Relaxed structures from a DFT study of atomic H adsorbed on Sc/Si-terminated ScSi(010) (axes c < a < b)

They can include metastable forms and reference structures, such as a clean host or a free molecule. Learned potentials proposed many of the starting structures, and made any amorphous part.

A slab (HSc32Si32), relaxed in rev-vdW-DF2 with the first 32 atoms held:
65
Lattice="10.8048 0 0 -0.896 10.7675 0 0 0 22.5" pbc="T T F"
Sc 0.619 0.673 6
Sc 6.022 0.673 6
Sc 3.096 3.365 6
Sc 8.499 3.365 6
Sc 0.171 6.057 6
Sc 5.574 6.057 6
Sc 2.648 8.749 6
Sc 8.051 8.749 6
Si 3.321 0.673 6.562
Si 8.723 0.673 6.562
Si 0.395 3.365 6.562
Si 5.798 3.365 6.562
Si 2.873 6.057 6.562
Si 8.275 6.057 6.562
Si -0.053 8.749 6.562
Si 5.35 8.749 6.562
Si 4.559 2.019 8.182
Si 9.961 2.019 8.182
Si 1.634 4.711 8.182
Si 7.036 4.711 8.182
Si 4.111 7.403 8.182
Si 9.514 7.403 8.182
Si 1.186 10.095 8.182
Si 6.588 10.095 8.182
Sc 1.858 2.019 8.744
Sc 7.26 2.019 8.744
Sc 4.335 4.711 8.744
Sc 9.738 4.711 8.744
Sc 1.41 7.403 8.744
Sc 6.812 7.403 8.744
Sc 3.887 10.095 8.744
Sc 9.289 10.095 8.744
Sc 9.941 2.038 10.925
Sc 1.635 4.711 10.939
Sc 7.037 4.711 10.937
Sc 4.132 7.384 10.925
Sc 1.186 10.095 10.95
Sc 6.589 10.095 10.939
Sc 4.541 1.999 10.957
Sc 9.532 7.422 10.957
Si 1.849 2.026 11.495
Si 7.239 2.018 11.507
Si 4.337 4.69 11.506
Si 9.739 4.733 11.506
Si 1.421 7.397 11.495
Si 6.835 7.405 11.507
Si 3.895 10.086 11.495
Si 9.283 10.105 11.495
Si 0.556 0.733 13.076
Si 2.714 8.69 13.076
Si 5.985 0.66 13.179
Si 3.087 3.328 13.178
Si 8.483 3.382 13.16
Si 5.592 6.042 13.16
Si 0.183 6.097 13.179
Si 8.09 8.763 13.179
Sc 8.7 0.691 13.572
Sc 0.378 3.388 13.572
Sc 5.786 3.351 13.593
Sc 2.893 6.036 13.572
Sc 8.291 6.074 13.594
Sc 5.375 8.733 13.573
Sc 3.19 0.532 13.697
Sc 0.077 8.889 13.692
H 1.184 10.099 14.945

A slab (HSc32Si32), relaxed in rev-vdW-DF2 with the first 32 atoms held:
65
Lattice="10.8048 0 0 -0.896 10.7675 0 0 0 22.5" pbc="T T F"
Sc 0.619 0.673 6
Sc 6.022 0.673 6
Sc 3.096 3.365 6
Sc 8.499 3.365 6
Sc 0.171 6.057 6
Sc 5.574 6.057 6
Sc 2.648 8.749 6
Sc 8.051 8.749 6
Si 3.321 0.673 6.562
Si 8.723 0.673 6.562
Si 0.395 3.365 6.562
Si 5.798 3.365 6.562
Si 2.873 6.057 6.562
Si 8.275 6.057 6.562
Si -0.053 8.749 6.562
Si 5.35 8.749 6.562
Si 4.559 2.019 8.182
Si 9.961 2.019 8.182
Si 1.634 4.711 8.182
Si 7.036 4.711 8.182
Si 4.111 7.403 8.182
Si 9.514 7.403 8.182
Si 1.186 10.095 8.182
Si 6.588 10.095 8.182
Sc 1.858 2.019 8.744
Sc 7.26 2.019 8.744
Sc 4.335 4.711 8.744
Sc 9.738 4.711 8.744
Sc 1.41 7.403 8.744
Sc 6.812 7.403 8.744
Sc 3.887 10.095 8.744
Sc 9.289 10.095 8.744
Sc 9.965 1.983 10.94
Sc 4.555 2.056 10.941
Sc 1.62 4.701 10.932
Sc 7 4.712 10.94
Sc 4.12 7.418 10.932
Sc 9.505 7.388 10.932
Sc 1.2 10.104 10.932
Sc 6.625 10.094 10.941
Si 1.858 2.019 11.518
Si 7.26 2.019 11.486
Si 4.302 4.742 11.529
Si 9.716 4.687 11.456
Si 1.41 7.402 11.513
Si 6.812 7.403 11.518
Si 3.91 10.119 11.455
Si 9.323 10.064 11.529
Si 6.031 0.683 13.143
Si 8.49 3.356 13.142
Si 0.102 5.981 13.09
Si 2.719 8.826 13.087
Si 0.637 0.63 13.194
Si 3.078 3.409 13.194
Si 5.529 6.072 13.194
Si 8.097 8.735 13.194
Sc 3.341 0.696 13.569
Sc 8.727 0.67 13.575
Sc 0.374 3.343 13.569
Sc 5.794 3.369 13.575
Sc 8.254 6.034 13.569
Sc 5.371 8.771 13.569
Sc 2.751 6.17 13.688
Sc 0.07 8.637 13.688
H 1.418 7.412 14.761

A slab (HSc32Si32), relaxed in rev-vdW-DF2 with the first 32 atoms held:
65
Lattice="10.8048 0 0 -0.896 10.7675 0 0 0 22.5" pbc="T T F"
Sc 0.619 0.673 6
Sc 6.022 0.673 6
Sc 3.096 3.365 6
Sc 8.499 3.365 6
Sc 0.171 6.057 6
Sc 5.574 6.057 6
Sc 2.648 8.749 6
Sc 8.051 8.749 6
Si 3.321 0.673 6.562
Si 8.723 0.673 6.562
Si 0.395 3.365 6.562
Si 5.798 3.365 6.562
Si 2.873 6.057 6.562
Si 8.275 6.057 6.562
Si -0.053 8.749 6.562
Si 5.35 8.749 6.562
Si 4.559 2.019 8.182
Si 9.961 2.019 8.182
Si 1.634 4.711 8.182
Si 7.036 4.711 8.182
Si 4.111 7.403 8.182
Si 9.514 7.403 8.182
Si 1.186 10.095 8.182
Si 6.588 10.095 8.182
Sc 1.858 2.019 8.744
Sc 7.26 2.019 8.744
Sc 4.335 4.711 8.744
Sc 9.738 4.711 8.744
Sc 1.41 7.403 8.744
Sc 6.812 7.403 8.744
Sc 3.887 10.095 8.744
Sc 9.289 10.095 8.744
Sc 4.581 1.999 10.924
Sc 1.636 4.709 10.95
Sc 7.038 4.709 10.938
Sc 9.495 7.42 10.924
Sc 1.188 10.093 10.938
Sc 6.59 10.093 10.937
Sc 9.981 2.036 10.956
Sc 4.096 7.382 10.956
Si 1.869 2.012 11.493
Si 7.283 2.02 11.503
Si 4.343 4.7 11.493
Si 9.732 4.72 11.493
Si 1.401 7.407 11.492
Si 6.792 7.4 11.503
Si 3.888 10.072 11.503
Si 9.291 10.115 11.503
Si 3.16 3.306 13.075
Si 0.108 6.116 13.073
Si 0.63 0.713 13.177
Si 6.038 0.658 13.158
Si 8.538 3.378 13.176
Si 5.536 6.044 13.177
Si 2.638 8.709 13.176
Si 8.035 8.764 13.158
Sc 3.34 0.649 13.57
Sc 8.737 0.686 13.591
Sc 5.823 3.348 13.57
Sc 8.252 6.071 13.57
Sc 5.338 8.733 13.591
Sc -0.069 8.771 13.57
Sc 0.525 3.504 13.695
Sc 2.743 5.918 13.694
H 1.637 4.709 14.945
